Relaxed point defects in HfNb3C4 (Pm-3m)

Each is one defect in a periodic cell, named by the atoms that it adds and removes. Nearby atoms may have rearranged, and its site needn't be the most stable one. Unless it was free, the lattice is the bulk crystal's, which may come from another functional.

Br in place of one C atom (BrC35Hf9Nb27), relaxed in r2SCAN:
72
Lattice="0 -4.5175 -9.035 -9.035 0 4.5175 -4.5175 9.035 0" pbc="T T T"
C -2.259 -0.014 -9.03
Nb -4.461 -2.272 -6.806
C -2.344 -2.271 -6.789
C -4.53 -0.002 -6.779
Nb -2.286 0.055 -6.759
Nb -4.558 2.229 -6.762
C -6.766 2.254 -6.782
Nb -6.82 4.466 -6.755
C -4.499 4.529 -6.77
Nb -6.791 -2.269 -4.848
Nb -11.274 2.23 -4.57
Nb -6.793 2.308 -4.57
C -9.022 -2.262 -4.501
C -4.543 -2.254 -4.503
Nb -2.255 -2.256 -4.516
Hf -9.023 -0.021 -4.504
C -6.778 -0.013 -4.507
Hf -4.537 -0.011 -4.508
C -2.256 -0.015 -4.515
Nb -2.235 2.213 -4.463
C -9.03 2.26 -4.5
C -4.514 2.261 -4.516
Hf -13.536 4.528 -4.493
C -11.293 4.532 -4.487
Hf -9.052 4.54 -4.496
C -6.772 4.536 -4.518
Hf -4.491 4.532 -4.524
Br -6.773 -2.257 -2.258
C -9.019 -0.027 -2.261
C -4.529 -0.008 -2.262
Nb -2.208 0.055 -2.278
Nb -6.785 0.333 -2.276
Nb -9.031 2.261 -2.258
C -6.759 2.35 -2.272
Nb -4.47 2.292 -2.27
C -2.262 2.268 -2.25
C -9.045 4.548 -2.254
Nb -6.742 4.466 -2.274
C -4.498 4.523 -2.254
Nb -8.7 6.797 -2.269
Nb -9.363 -2.275 -2.246
C -11.304 2.172 -2.243
Nb -11.278 4.188 -2.239
C -6.684 6.792 -2.243
Nb -4.568 6.794 -2.227
Hf -9.011 -0.019 -0.02
C -6.77 -0.011 -0.028
Hf -4.527 -0.006 -0.021
C -2.255 0.002 0.001
Nb -2.287 2.248 -0.043
C -9.033 2.262 -0.015
C -4.518 2.265 -0.014
C -11.285 4.534 -0.008
Hf -9.04 4.542 -0.011
C -6.769 4.535 -0.002
Hf -4.514 4.519 0.001
C -13.52 6.775 -0.012
C -9.041 6.783 -0.014
Nb -6.741 6.791 0.044
C -4.511 6.774 0.017
Nb -6.789 2.292 0.055
Nb -11.272 6.79 0.332
Nb -9.085 2.24 2.213
C -6.787 2.274 2.171
Nb -6.786 4.563 2.228
C -9.015 0.004 2.261
Nb -6.772 0.002 2.26
C -4.531 0.001 2.259
Nb -11.278 4.476 2.292
C -9.032 4.519 2.26
C -11.276 6.764 2.349
Nb -8.978 6.798 2.307
